Relaxed structures from a DFT study of these cases:
- H2O adsorbed on a full inhibitor layer of 3-hexyne (bound by hexyne → C6H9* + ½ H2; 2.8 per nm²) on bare TiN(100)
- the reaction C6H9* + H2O → hexyne + OH* at a full inhibitor layer of 3-hexyne (bound by hexyne → C6H9* + ½ H2; 2.8 per nm²) on bare TiN(100)

They can include metastable forms and reference structures, such as a clean host or a free molecule. Learned potentials proposed many of the starting structures, and made any amorphous part.

A slab (C24H37N80OTi80), relaxed in r2SCAN+rVV10 with the first 80 atoms held:
222
Lattice="13.3585 0 0 0 13.3585 0 0 0 27.5" pbc="T T F"
N 0 0 6
N 6.679 0 6
Ti 4.676 0.668 6
Ti 11.355 0.668 6
N 2.672 1.336 6
N 9.351 1.336 6
Ti 0.668 2.004 6
Ti 7.347 2.004 6
N 5.343 2.672 6
N 12.023 2.672 6
Ti 3.34 3.34 6
Ti 10.019 3.34 6
N 1.336 4.008 6
N 8.015 4.008 6
Ti 6.011 4.676 6
Ti 12.691 4.676 6
N 4.008 5.343 6
N 10.687 5.343 6
Ti 2.004 6.011 6
Ti 8.683 6.011 6
N 0 6.679 6
N 6.679 6.679 6
Ti 4.676 7.347 6
Ti 11.355 7.347 6
N 2.672 8.015 6
N 9.351 8.015 6
Ti 0.668 8.683 6
Ti 7.347 8.683 6
N 5.343 9.351 6
N 12.023 9.351 6
Ti 3.34 10.019 6
Ti 10.019 10.019 6
N 1.336 10.687 6
N 8.015 10.687 6
Ti 6.011 11.355 6
Ti 12.691 11.355 6
N 4.008 12.023 6
N 10.687 12.023 6
Ti 2.004 12.691 6
Ti 8.683 12.691 6
Ti 0 0 8.112
Ti 6.679 0 8.112
N 4.676 0.668 8.112
N 11.355 0.668 8.112
Ti 2.672 1.336 8.112
Ti 9.351 1.336 8.112
N 0.668 2.004 8.112
N 7.347 2.004 8.112
Ti 5.343 2.672 8.112
Ti 12.023 2.672 8.112
N 3.34 3.34 8.112
N 10.019 3.34 8.112
Ti 1.336 4.008 8.112
Ti 8.015 4.008 8.112
N 6.011 4.676 8.112
N 12.691 4.676 8.112
Ti 4.008 5.343 8.112
Ti 10.687 5.343 8.112
N 2.004 6.011 8.112
N 8.683 6.011 8.112
Ti 0 6.679 8.112
Ti 6.679 6.679 8.112
N 4.676 7.347 8.112
N 11.355 7.347 8.112
Ti 2.672 8.015 8.112
Ti 9.351 8.015 8.112
N 0.668 8.683 8.112
N 7.347 8.683 8.112
Ti 5.343 9.351 8.112
Ti 12.023 9.351 8.112
N 3.34 10.019 8.112
N 10.019 10.019 8.112
Ti 1.336 10.687 8.112
Ti 8.015 10.687 8.112
N 6.011 11.355 8.112
N 12.691 11.355 8.112
Ti 4.008 12.023 8.112
Ti 10.687 12.023 8.112
N 2.004 12.691 8.112
N 8.683 12.691 8.112
N 13.353 0.002 10.241
Ti 4.709 0.659 10.223
Ti 11.343 0.702 10.245
N 2.675 1.328 10.237
Ti 0.652 2.006 10.215
Ti 7.374 2.018 10.233
N 5.348 2.671 10.233
Ti 3.338 3.341 10.217
N 1.331 4.014 10.235
Ti 12.657 4.65 10.222
Ti 6.03 4.669 10.209
N 4.011 5.352 10.244
Ti 2.002 6.034 10.227
Ti 8.694 5.977 10.238
N 6.679 6.681 10.244
N 13.356 6.679 10.234
Ti 11.355 7.327 10.236
Ti 4.665 7.38 10.243
N 9.347 8.006 10.244
Ti 0.698 8.71 10.212
Ti 7.332 8.699 10.229
N 12.019 9.348 10.237
Ti 9.995 10.028 10.229
N 1.346 10.69 10.242
N 8.015 10.686 10.247
Ti 6.028 11.335 10.249
Ti 12.709 11.352 10.222
N 10.685 12.031 10.242
Ti 1.998 12.667 10.225
Ti 8.651 12.691 10.235
N 6.68 0.003 10.25
N 9.353 1.332 10.255
N 12.016 2.67 10.258
Ti 10.012 3.348 10.253
N 8.017 4.008 10.264
N 10.684 5.34 10.262
N 2.671 8.016 10.254
N 5.341 9.354 10.262
Ti 3.347 10 10.251
N 4.014 12.017 10.251
Ti -0.001 -0.001 12.232
Ti 2.675 1.335 12.218
Ti 5.331 2.675 12.219
Ti 1.343 4.007 12.22
Ti 3.994 5.35 12.226
Ti 6.68 6.674 12.232
Ti 13.352 6.676 12.23
Ti 9.371 8.017 12.235
Ti 12.027 9.355 12.219
Ti 4.012 12.018 12.243
Ti 10.689 12.021 12.232
Ti 9.353 1.328 12.343
N 0.688 1.998 12.344
N 7.337 2.023 12.284
N 10.001 3.326 12.331
N 5.985 4.683 12.318
N 12.712 4.7 12.294
N 2 6 12.347
N 0.636 8.676 12.275
N 7.365 8.653 12.306
N 3.363 10.023 12.346
N 10.032 10.012 12.344
Ti 8.008 10.671 12.344
N 6.008 11.383 12.335
N 8.693 12.671 12.314
Ti 6.67 0.009 12.408
N 4.664 0.672 12.361
N 11.369 0.667 12.373
Ti 12.067 2.688 12.425
N 3.338 3.342 12.388
Ti 10.68 5.312 12.372
N 8.67 6.007 12.38
N 4.675 7.34 12.402
N 11.357 7.352 12.381
Ti 2.647 8.031 12.36
Ti 1.328 10.7 12.394
N 12.682 11.358 12.374
N 2.009 12.701 12.376
Ti 5.345 9.338 12.482
Ti 7.982 4 12.575
O 7.833 3.882 14.421
C 6.79 0.276 14.64
C 12.316 2.992 14.633
H 0.097 7.209 14.624
C 1.372 10.52 14.634
C 5.701 9.516 14.704
H 10.142 12.309 14.683
C 7.992 0.661 14.841
C 9.312 0.954 14.843
H 4.422 1.683 14.841
H 7.584 3.039 14.819
C 11.527 3.973 14.843
H 1.363 5.968 14.836
C 2.1 8.009 14.771
C 1.763 9.322 14.809
C 6.891 9.988 14.788
C 8.166 10.401 14.83
H 9.638 4.805 14.917
C 10.702 5.047 14.884
H 9.065 8.435 14.886
H 10.243 9.765 14.92
H 11.332 0.227 14.977
H 9.619 1.99 14.999
H 11.152 7.198 14.965
H 3.127 7.744 15.007
H 8.331 11.464 14.992
C 1.053 6.976 15.115
H 13.092 1.069 15.164
H 5.005 12.614 15.208
C 10.327 13.251 15.218
C 9.257 9.448 15.264
H 13.342 11.936 15.349
H 1.626 12.515 15.288
H 0.763 2.408 15.531
C 5.651 0.055 15.592
C 13.069 2.092 15.56
C 11.095 6.321 15.615
C 1.021 11.639 15.557
C 4.824 1.326 15.794
H 3.913 9.729 15.85
H 4.701 8.184 16.019
C 4.895 9.261 15.955
H 12.055 6.211 16.116
H 5.436 2.124 16.221
H 0.821 6.968 16.186
H 10.295 12.997 16.284
H 10.347 6.536 16.383
H 9.294 9.358 16.355
H 3.983 1.142 16.467
H 6.025 13.07 16.562
H 11.528 1.768 17.047
C 12.568 2.092 16.999
C 1.187 11.319 17.04
C 5.558 9.717 17.249
H 5.753 10.791 17.229
H 0.561 10.471 17.322
H 2.224 11.057 17.261
H 12.618 3.1 17.416
H 6.514 9.212 17.399
H 13.166 1.43 17.629
H 0.909 12.173 17.662
H 4.921 9.502 18.11
